Relaxed structures from a DFT study of N on Mo's site in free-standing monolayer MoSi2N4

They can include metastable forms and reference structures, such as a clean host or a free molecule. Learned potentials proposed many of the starting structures, and made any amorphous part.

A slab (Mo35N145Si72, charge +2, net moment 1 μB), relaxed in r2SCAN+rVV10:
252
Lattice="17.3378 0 0 -8.6689 15.015 0 0 0 23" pbc="T T F"
N 0 3.371 8.023
N 8.669 13.305 7.961
N 1.426 0.833 8.06
N 4.318 0.836 8.08
N 7.219 0.837 8.066
N 10.119 0.836 8.066
N 13.019 0.836 8.08
N 15.912 0.832 8.06
N 2.879 3.329 8.088
N 5.774 3.335 8.067
N 8.669 3.335 8.065
N 11.564 3.335 8.066
N 14.459 3.329 8.088
N 4.33 5.834 8.072
N 7.222 5.834 8.068
N 10.115 5.834 8.068
N 13.008 5.834 8.072
N -1.446 5.852 8.069
N 1.446 5.852 8.069
N -2.891 8.347 8.069
N 2.891 8.347 8.069
N 5.777 8.334 8.069
N 8.669 8.332 8.069
N 11.561 8.334 8.069
N 0 8.353 8.066
N -4.34 10.847 8.074
N 4.34 10.847 8.074
N 7.219 10.829 8.064
N 10.119 10.829 8.064
N -1.447 10.852 8.067
N 1.447 10.852 8.067
N -5.79 13.348 8.083
N 5.79 13.348 8.083
N -2.899 13.352 8.073
N 0 13.352 8.066
N 2.899 13.352 8.073
Si -7.255 14.168 8.447
Si 7.255 14.168 8.446
Si 5.772 1.669 8.548
Si 8.669 1.668 8.546
Si 11.566 1.669 8.548
Si -1.439 4.186 8.549
Si 1.439 4.186 8.55
Si 7.222 4.166 8.548
Si 10.116 4.166 8.548
Si 0 6.686 8.548
Si -1.446 9.183 8.55
Si 1.446 9.183 8.55
Si 0 11.683 8.548
Si 8.669 11.65 8.53
Si -1.447 14.184 8.548
Si 1.447 14.184 8.548
Si 0 1.711 8.557
Si 2.871 1.661 8.572
Si 14.467 1.661 8.572
Si 4.328 4.166 8.554
Si 13.009 4.166 8.554
Si -2.891 6.679 8.553
Si 2.891 6.679 8.553
Si 5.777 6.665 8.552
Si 8.669 6.663 8.55
Si 11.561 6.665 8.552
Si -4.336 9.175 8.552
Si 4.336 9.174 8.552
Si 7.222 9.16 8.551
Si 10.116 9.16 8.551
Si -5.785 11.669 8.561
Si -2.893 11.681 8.551
Si 2.893 11.681 8.551
Si 5.785 11.669 8.561
Si -4.341 14.186 8.556
Si 4.341 14.186 8.556
N -7.423 14.124 10.229
N 7.423 14.124 10.23
N 2.819 1.631 10.316
N 14.518 1.631 10.316
N 5.762 1.665 10.289
N 8.669 1.665 10.288
N 11.576 1.665 10.289
N 0 1.852 10.263
N -1.444 4.205 10.298
N 1.444 4.204 10.298
N 4.326 4.158 10.295
N 7.22 4.162 10.291
N 10.117 4.162 10.291
N 13.012 4.158 10.295
N -2.893 6.679 10.295
N 0 6.693 10.291
N 2.893 6.679 10.295
N 5.779 6.664 10.294
N 8.669 6.662 10.292
N 11.559 6.664 10.294
N -4.339 9.175 10.293
N -1.447 9.184 10.292
N 1.447 9.184 10.292
N 4.339 9.175 10.293
N 7.223 9.163 10.293
N 10.115 9.163 10.293
N 8.669 11.638 10.278
N -5.792 11.676 10.301
N -2.895 11.68 10.291
N 0 11.683 10.29
N 2.895 11.68 10.291
N 5.792 11.676 10.301
N -4.368 14.173 10.296
N -1.45 14.182 10.289
N 1.45 14.182 10.289
N 4.368 14.173 10.296
N 8.668 14.295 10.906
Mo 5.77 0.001 11.526
Mo 8.669 0.001 11.528
Mo 11.568 0.001 11.526
Mo -1.385 2.535 11.539
Mo 1.385 2.535 11.539
Mo 4.304 2.485 11.532
Mo 7.217 2.495 11.53
Mo 10.121 2.495 11.53
Mo 13.033 2.485 11.532
Mo -2.893 5.011 11.535
Mo 0 5.041 11.538
Mo 2.893 5.011 11.535
Mo 5.776 4.993 11.533
Mo 8.669 4.994 11.532
Mo 11.562 4.993 11.533
Mo -1.447 7.518 11.535
Mo 1.447 7.518 11.535
Mo 4.337 7.507 11.535
Mo 7.224 7.494 11.535
Mo 10.113 7.494 11.535
Mo 13.001 7.507 11.534
Mo -2.893 10.012 11.534
Mo 0 10.017 11.533
Mo 2.893 10.012 11.534
Mo 5.783 10.001 11.536
Mo 8.669 9.992 11.532
Mo 11.554 10.001 11.536
Mo -4.341 12.506 11.534
Mo -1.448 12.514 11.531
Mo 1.448 12.514 11.531
Mo 4.341 12.506 11.534
Mo 7.243 12.497 11.55
Mo 10.095 12.497 11.55
Mo -5.816 14.958 11.568
Mo 5.816 14.958 11.568
N 2.85 1.631 12.772
N 14.488 1.631 12.772
N 5.764 1.663 12.769
N 8.669 1.665 12.769
N 11.573 1.663 12.769
N 0 1.838 12.793
N -1.444 4.204 12.777
N 1.445 4.204 12.777
N 4.328 4.157 12.772
N 7.221 4.161 12.772
N 10.117 4.161 12.772
N 13.01 4.157 12.772
N -2.893 6.679 12.775
N 0 6.695 12.781
N 2.893 6.679 12.775
N 5.779 6.664 12.774
N 8.669 6.661 12.775
N 11.559 6.664 12.774
N -4.338 9.174 12.775
N -1.447 9.184 12.775
N 1.447 9.184 12.775
N 4.338 9.174 12.775
N 7.225 9.165 12.777
N 10.113 9.165 12.777
N -5.788 11.665 12.778
N -2.893 11.68 12.774
N 0 11.684 12.772
N 2.893 11.681 12.774
N 5.788 11.665 12.778
N 8.669 11.669 12.785
N -7.081 14.137 12.794
N 7.081 14.137 12.794
N -4.334 14.174 12.77
N -1.45 14.184 12.767
N 1.45 14.184 12.767
N 4.334 14.174 12.77
Si 0 1.693 14.502
Si 2.875 1.663 14.518
Si 5.773 1.666 14.513
Si 8.669 1.668 14.512
Si 11.565 1.666 14.513
Si 14.463 1.663 14.518
Si -1.438 4.181 14.527
Si 1.438 4.181 14.527
Si 4.33 4.167 14.515
Si 7.222 4.165 14.516
Si 10.116 4.165 14.516
Si 13.008 4.167 14.515
Si -2.89 6.677 14.518
Si 0 6.684 14.524
Si 2.89 6.677 14.518
Si 5.778 6.668 14.517
Si 8.669 6.666 14.518
Si 11.56 6.668 14.517
Si -4.335 9.175 14.518
Si -1.445 9.181 14.518
Si 1.445 9.181 14.518
Si 4.335 9.175 14.518
Si 7.225 9.169 14.521
Si 10.113 9.169 14.521
Si -5.781 11.678 14.527
Si -2.891 11.679 14.517
Si 0 11.683 14.515
Si 2.891 11.679 14.517
Si 5.781 11.678 14.527
Si 8.669 11.678 14.532
Si -7.221 14.184 14.51
Si -4.34 14.176 14.526
Si -1.446 14.183 14.51
Si 1.446 14.183 14.51
Si 4.34 14.176 14.526
Si 7.221 14.184 14.51
N 1.432 0.836 14.995
N 4.327 0.833 14.991
N 7.221 0.836 14.991
N 10.117 0.836 14.991
N 13.011 0.833 14.991
N 15.906 0.836 14.995
N 2.884 3.334 14.989
N 5.776 3.333 14.995
N 8.669 3.334 14.996
N 11.562 3.333 14.995
N 14.454 3.334 14.989
N 0 3.362 15.039
N 4.332 5.835 14.996
N 7.223 5.833 14.998
N 10.115 5.833 14.998
N 13.006 5.835 14.996
N -1.446 5.85 15.002
N 1.446 5.85 15.003
N -2.89 8.345 14.999
N 2.89 8.345 14.999
N 5.779 8.337 14.998
N 8.669 8.334 15
N 11.559 8.337 14.998
N 0 8.352 15.003
N -4.334 10.843 14.997
N -1.445 10.85 14.997
N 1.445 10.85 14.997
N 4.335 10.843 14.997
N 7.225 10.839 15.003
N 10.113 10.839 15.003
N -5.775 13.34 15.024
N -2.89 13.349 14.993
N 2.89 13.349 14.993
N 5.775 13.34 15.025
N 8.669 13.349 14.98
N 0 13.352 14.991

A slab (Mo35N145Si72, charge +2, net moment 1 μB), relaxed in r2SCAN+rVV10:
252
Lattice="17.3378 0 0 -8.6689 15.015 0 0 0 23" pbc="T T F"
N 1.481 0.855 7.96
N 5.749 13.329 8.023
N 4.35 0.837 8.064
N 7.232 0.836 8.07
N 10.12 0.833 8.073
N 13.015 0.829 8.088
N 15.903 0.819 8.059
N 0.004 3.326 8.083
N 2.899 3.348 8.064
N 5.786 3.341 8.07
N 8.674 3.338 8.069
N 11.562 3.332 8.067
N 14.454 3.321 8.08
N -1.445 5.827 8.073
N 1.444 5.832 8.075
N 4.339 5.845 8.07
N 7.227 5.843 8.069
N 10.115 5.84 8.066
N 13.003 5.833 8.067
N -2.895 8.338 8.067
N -0.006 8.335 8.068
N 2.885 8.338 8.07
N 5.781 8.348 8.073
N 8.667 8.347 8.067
N 11.553 8.345 8.067
N -4.345 10.85 8.073
N -1.453 10.842 8.068
N 1.434 10.838 8.067
N 4.323 10.836 8.069
N 7.225 10.857 8.088
N 10.103 10.857 8.08
N -2.896 13.35 8.075
N -0.006 13.345 8.07
N 2.877 13.341 8.069
N -5.786 13.355 8.083
N 8.66 13.363 8.059
Si 0.026 1.648 8.446
Si -7.229 14.214 8.447
Si 2.913 1.682 8.53
Si 10.119 4.171 8.549
Si 13.006 4.164 8.548
Si -2.892 6.669 8.548
Si 8.672 6.678 8.549
Si 11.558 6.673 8.547
Si -4.339 9.176 8.548
Si -1.45 9.173 8.549
Si 10.109 9.181 8.548
Si 2.878 11.672 8.549
Si 5.763 11.676 8.55
Si 4.324 14.168 8.55
Si 5.793 1.674 8.552
Si 8.677 1.67 8.553
Si 11.566 1.665 8.554
Si 14.463 1.655 8.572
Si -1.446 4.162 8.556
Si 1.455 4.17 8.561
Si 4.346 4.18 8.552
Si 7.232 4.175 8.551
Si -0.002 6.669 8.551
Si 2.891 6.672 8.552
Si 5.785 6.679 8.553
Si 1.439 9.171 8.551
Si 4.329 9.172 8.554
Si 7.225 9.184 8.555
Si -5.787 11.681 8.556
Si -2.894 11.679 8.552
Si -0.007 11.675 8.551
Si 8.665 11.698 8.572
Si -4.33 14.19 8.561
Si -1.445 14.182 8.553
Si 1.439 14.179 8.554
Si 7.186 14.159 8.557
N 0.148 1.525 10.229
N -7.275 14.381 10.23
N 14.515 1.625 10.317
N 2.924 1.688 10.278
N 5.79 1.674 10.294
N 8.676 1.672 10.294
N 11.573 1.667 10.295
N -1.421 4.145 10.296
N 1.452 4.16 10.301
N 4.344 4.178 10.294
N 7.233 4.176 10.293
N 10.122 4.172 10.291
N 13.014 4.157 10.289
N -2.889 6.668 10.29
N 0.001 6.667 10.292
N 2.892 6.669 10.293
N 5.786 6.678 10.294
N 8.674 6.681 10.291
N 11.56 6.675 10.289
N -4.339 9.18 10.29
N -1.449 9.173 10.291
N 1.438 9.169 10.292
N 4.33 9.17 10.295
N 7.23 9.189 10.296
N 10.107 9.192 10.289
N -5.79 11.711 10.297
N -2.895 11.682 10.292
N -0.009 11.676 10.293
N 2.871 11.668 10.291
N 5.749 11.661 10.298
N 8.665 11.757 10.316
N 7.064 14.088 10.263
N -4.34 14.193 10.302
N -1.447 14.185 10.294
N 1.437 14.18 10.295
N 4.305 14.163 10.298
N 0.624 0.361 10.906
Mo 5.784 0.008 11.536
Mo 8.668 0.002 11.535
Mo 11.551 0 11.535
Mo 4.35 2.511 11.532
Mo 7.234 2.509 11.535
Mo 10.125 2.505 11.534
Mo 13.033 2.485 11.532
Mo 0.008 5.002 11.534
Mo 2.899 5.005 11.536
Mo 5.79 5.011 11.535
Mo 8.677 5.01 11.533
Mo 11.568 5.002 11.53
Mo 14.451 4.996 11.526
Mo -4.336 7.507 11.528
Mo -1.445 7.503 11.531
Mo 1.444 7.503 11.534
Mo 4.336 7.505 11.535
Mo 7.232 7.516 11.534
Mo 10.116 7.518 11.53
Mo -2.894 10.012 11.531
Mo -0.007 10.006 11.533
Mo 2.881 10.002 11.535
Mo 5.775 10.003 11.536
Mo 8.668 10.044 11.532
Mo 11.552 10.017 11.526
Mo -4.333 12.521 11.534
Mo -1.449 12.514 11.534
Mo 1.434 12.509 11.535
Mo 4.302 12.494 11.538
Mo 7.165 12.548 11.539
Mo 5.781 14.947 11.539
Mo 2.893 0.023 11.55
Mo -1.377 2.498 11.568
Mo 1.467 2.494 11.55
Mo -7.194 12.573 11.568
N 2.897 1.673 12.785
N 5.788 1.674 12.778
N 8.676 1.673 12.774
N 11.573 1.67 12.772
N 14.5 1.652 12.772
N -0.034 1.814 12.795
N -1.44 4.174 12.77
N 1.46 4.169 12.778
N 4.344 4.175 12.778
N 7.234 4.177 12.776
N 10.123 4.173 12.772
N 13.015 4.16 12.769
N -2.89 6.667 12.767
N -0.001 6.669 12.774
N 2.892 6.671 12.775
N 5.787 6.678 12.774
N 8.675 6.681 12.772
N 11.561 6.675 12.769
N -4.34 9.179 12.767
N -1.45 9.173 12.772
N 1.438 9.17 12.775
N 4.33 9.17 12.775
N 7.232 9.188 12.772
N 10.11 9.191 12.769
N -5.774 11.681 12.771
N -2.894 11.679 12.774
N -0.009 11.676 12.775
N 2.87 11.667 12.781
N 5.75 11.662 12.777
N 8.681 11.732 12.772
N -7.115 14.078 12.795
N 7.076 14.095 12.794
N -4.328 14.195 12.778
N -1.446 14.184 12.776
N 1.437 14.18 12.775
N 4.306 14.164 12.777
Si -0.005 1.669 14.51
Si 2.89 1.668 14.533
Si 5.784 1.672 14.521
Si 8.674 1.67 14.517
Si 11.564 1.666 14.515
Si 14.46 1.658 14.518
Si -1.439 4.168 14.526
Si 1.446 4.169 14.527
Si 4.34 4.173 14.521
Si 7.23 4.174 14.518
Si 10.119 4.172 14.516
Si 13.008 4.166 14.513
Si -2.892 6.671 14.51
Si -0.001 6.671 14.517
Si 2.89 6.673 14.518
Si 5.783 6.677 14.517
Si 8.672 6.677 14.516
Si 11.559 6.673 14.512
Si -4.338 9.175 14.51
Si -1.449 9.173 14.515
Si 1.44 9.172 14.518
Si 4.331 9.173 14.518
Si 7.225 9.182 14.515
Si 10.111 9.182 14.513
Si -5.779 11.685 14.526
Si -2.892 11.678 14.517
Si -0.006 11.676 14.518
Si 2.88 11.673 14.524
Si 5.766 11.679 14.527
Si 8.665 11.694 14.518
Si -7.226 14.176 14.51
Si -4.335 14.182 14.528
Si -1.445 14.182 14.518
Si 1.441 14.179 14.518
Si 4.328 14.17 14.527
Si 7.202 14.168 14.503
N 1.442 0.832 14.981
N 4.338 0.837 15.004
N 7.228 0.836 14.998
N 10.117 0.834 14.995
N 13.008 0.83 14.989
N 15.898 0.822 14.997
N 0.003 3.343 15.025
N 2.894 3.338 15.004
N 5.785 3.34 15
N 8.674 3.338 14.997
N 11.563 3.335 14.995
N 14.453 3.33 14.992
N -1.447 5.837 14.993
N 1.445 5.839 14.997
N 4.337 5.842 14.998
N 7.228 5.843 14.997
N 10.116 5.84 14.995
N 13.003 5.836 14.99
N -2.895 8.339 14.99
N -0.006 8.338 14.997
N 2.886 8.339 14.998
N 5.781 8.345 14.995
N 8.67 8.347 14.995
N 11.555 8.343 14.99
N -4.337 10.843 14.993
N -1.451 10.841 14.997
N 1.435 10.839 15.002
N 4.324 10.838 15.002
N 7.223 10.851 14.989
N 10.11 10.852 14.992
N -5.772 13.346 15.025
N -2.889 13.347 14.997
N -0.004 13.345 14.998
N 2.879 13.341 15.002
N 5.757 13.334 15.04
N 8.661 13.357 14.996

A slab (Mo35N145Si72, charge +1), relaxed in r2SCAN+rVV10:
252
Lattice="17.3378 0 0 -8.6689 15.015 0 0 0 23" pbc="T T F"
N 1.48 0.854 7.956
N 5.749 13.329 8.018
N 4.349 0.837 8.058
N 7.232 0.836 8.064
N 10.12 0.833 8.067
N 13.015 0.829 8.082
N 15.903 0.818 8.054
N 0.004 3.326 8.078
N 2.899 3.348 8.058
N 5.786 3.341 8.064
N 8.674 3.338 8.062
N 11.563 3.332 8.061
N 14.454 3.321 8.076
N -1.445 5.827 8.068
N 1.445 5.832 8.069
N 4.34 5.845 8.064
N 7.228 5.843 8.062
N 10.115 5.84 8.06
N 13.004 5.833 8.06
N -2.895 8.339 8.061
N -0.006 8.335 8.061
N 2.885 8.338 8.064
N 5.782 8.348 8.067
N 8.667 8.348 8.061
N 11.554 8.345 8.061
N -1.453 10.842 8.061
N 1.434 10.838 8.06
N 4.324 10.836 8.063
N -4.344 10.85 8.068
N 7.226 10.857 8.083
N 10.104 10.857 8.076
N -2.896 13.35 8.069
N -0.006 13.345 8.064
N 2.877 13.341 8.063
N -5.786 13.355 8.079
N 8.661 13.363 8.053
Si 0.026 1.648 8.449
Si 2.913 1.682 8.532
Si 11.558 6.673 8.549
Si -7.229 14.214 8.45
Si 5.794 1.674 8.554
Si 8.677 1.67 8.554
Si 11.565 1.666 8.556
Si 14.463 1.655 8.575
Si -1.447 4.163 8.559
Si 1.455 4.17 8.563
Si 4.347 4.18 8.554
Si 7.232 4.176 8.553
Si 10.119 4.171 8.55
Si 13.005 4.164 8.55
Si -2.892 6.669 8.55
Si -0.001 6.669 8.553
Si 2.891 6.673 8.554
Si 5.785 6.679 8.555
Si 8.672 6.678 8.551
Si -4.339 9.176 8.55
Si -1.45 9.173 8.551
Si 1.439 9.171 8.552
Si 4.33 9.172 8.556
Si 7.225 9.183 8.557
Si 10.109 9.181 8.551
Si -5.787 11.681 8.559
Si -2.894 11.679 8.554
Si -0.007 11.676 8.552
Si 2.878 11.672 8.551
Si 5.763 11.676 8.552
Si 8.665 11.698 8.575
Si -4.33 14.19 8.564
Si -1.445 14.183 8.555
Si 1.439 14.179 8.556
Si 4.324 14.168 8.552
Si 7.187 14.159 8.559
N 0.148 1.525 10.229
N -7.275 14.381 10.229
N 14.515 1.626 10.315
N 2.924 1.688 10.276
N 5.791 1.673 10.292
N 8.676 1.672 10.291
N 11.573 1.667 10.293
N -1.421 4.147 10.295
N 1.453 4.161 10.3
N 4.344 4.178 10.291
N 7.233 4.176 10.29
N 10.122 4.171 10.288
N 13.014 4.158 10.286
N -2.888 6.669 10.287
N 0.001 6.668 10.289
N 2.892 6.67 10.291
N 5.786 6.678 10.291
N 8.674 6.681 10.288
N 11.561 6.675 10.285
N -4.338 9.18 10.287
N -1.448 9.174 10.287
N 1.439 9.17 10.289
N 4.33 9.17 10.293
N 7.23 9.189 10.293
N 10.108 9.192 10.287
N -5.788 11.71 10.296
N -2.893 11.682 10.289
N -0.008 11.676 10.289
N 2.871 11.668 10.287
N 5.748 11.661 10.297
N 8.665 11.757 10.315
N 7.066 14.089 10.261
N -4.338 14.193 10.3
N -1.446 14.185 10.291
N 1.437 14.18 10.292
N 4.304 14.163 10.296
N 0.625 0.362 10.908
Mo 5.786 0.007 11.537
Mo 8.668 0.002 11.535
Mo 11.549 0 11.535
Mo 4.35 2.511 11.532
Mo 7.235 2.509 11.536
Mo 10.125 2.504 11.534
Mo 13.034 2.486 11.532
Mo 0.01 5.005 11.534
Mo 2.899 5.007 11.536
Mo 5.79 5.011 11.536
Mo 8.678 5.01 11.533
Mo 11.567 5.003 11.53
Mo 14.451 4.996 11.526
Mo -4.334 7.508 11.528
Mo -1.445 7.505 11.531
Mo 1.444 7.503 11.534
Mo 4.336 7.506 11.535
Mo 7.231 7.517 11.534
Mo 10.116 7.516 11.53
Mo -2.892 10.011 11.531
Mo -0.006 10.007 11.533
Mo 2.88 10.003 11.535
Mo 5.775 10.002 11.536
Mo 8.67 10.045 11.532
Mo 11.552 10.017 11.527
Mo -4.33 12.521 11.535
Mo -1.449 12.514 11.534
Mo 1.434 12.507 11.535
Mo 4.302 12.494 11.538
Mo 7.163 12.548 11.539
Mo 5.78 14.945 11.539
Mo 2.894 0.022 11.55
Mo -1.378 2.502 11.569
Mo 1.466 2.494 11.55
Mo -7.191 12.571 11.568
N 2.897 1.672 12.787
N 5.788 1.675 12.781
N 8.677 1.673 12.778
N 11.573 1.67 12.775
N 14.5 1.652 12.774
N -0.035 1.815 12.796
N -1.44 4.176 12.772
N 1.46 4.17 12.78
N 4.344 4.175 12.781
N 7.234 4.177 12.779
N 10.124 4.173 12.776
N 13.015 4.161 12.772
N -2.89 6.668 12.77
N -0.001 6.67 12.777
N 2.892 6.671 12.779
N 5.787 6.678 12.778
N 8.676 6.681 12.776
N 11.561 6.675 12.772
N -4.339 9.179 12.771
N -1.45 9.173 12.775
N 1.438 9.17 12.779
N 4.33 9.17 12.779
N 7.232 9.188 12.776
N 10.111 9.191 12.772
N -5.773 11.68 12.772
N -2.892 11.679 12.777
N -0.008 11.675 12.779
N 2.87 11.667 12.784
N 5.75 11.662 12.779
N 8.681 11.731 12.774
N -7.115 14.078 12.796
N 7.076 14.097 12.795
N -4.327 14.195 12.781
N -1.445 14.184 12.779
N 1.437 14.18 12.778
N 4.305 14.164 12.779
Si -0.006 1.67 14.509
Si 2.889 1.668 14.531
Si 5.784 1.672 14.52
Si 8.674 1.67 14.516
Si 11.564 1.667 14.513
Si 14.46 1.657 14.516
Si -1.439 4.168 14.524
Si 1.446 4.17 14.526
Si 4.34 4.173 14.52
Si 7.23 4.174 14.517
Si 10.119 4.172 14.514
Si 13.007 4.166 14.511
Si -2.892 6.671 14.508
Si -0.001 6.672 14.515
Si 2.891 6.673 14.517
Si 5.783 6.677 14.516
Si 8.672 6.677 14.514
Si 11.559 6.674 14.51
Si -4.338 9.175 14.509
Si -1.449 9.174 14.513
Si 1.44 9.172 14.517
Si 4.331 9.173 14.516
Si 7.225 9.182 14.513
Si 10.112 9.182 14.511
Si -5.778 11.685 14.524
Si -2.891 11.678 14.516
Si -0.005 11.676 14.517
Si 2.88 11.673 14.522
Si 5.767 11.679 14.525
Si 8.665 11.694 14.516
Si -7.226 14.176 14.508
Si -4.335 14.182 14.526
Si -1.444 14.182 14.517
Si 1.441 14.179 14.516
Si 4.328 14.17 14.525
Si 7.202 14.169 14.501
N 1.442 0.833 14.986
N 4.337 0.837 15.009
N 7.228 0.836 15.005
N 10.118 0.834 15.002
N 13.009 0.83 14.995
N 15.897 0.823 15.003
N 0.003 3.344 15.031
N 2.894 3.338 15.009
N 5.785 3.34 15.007
N 8.674 3.339 15.004
N 11.563 3.335 15.001
N 14.453 3.33 14.996
N -1.447 5.837 14.999
N 1.445 5.839 15.003
N 4.337 5.842 15.005
N 7.228 5.843 15.004
N 10.116 5.84 15.001
N 13.003 5.836 14.996
N -2.895 8.339 14.997
N -0.005 8.338 15.004
N 2.886 8.339 15.005
N 5.781 8.345 15.002
N 8.67 8.347 15.001
N 11.555 8.343 14.997
N -4.337 10.843 14.999
N -1.45 10.841 15.004
N 1.436 10.839 15.009
N 4.325 10.838 15.009
N 7.223 10.851 14.995
N 10.111 10.852 14.996
N -5.772 13.346 15.031
N -2.889 13.347 15.003
N -0.004 13.345 15.005
N 2.879 13.342 15.008
N 5.757 13.335 15.044
N 8.661 13.357 15.002
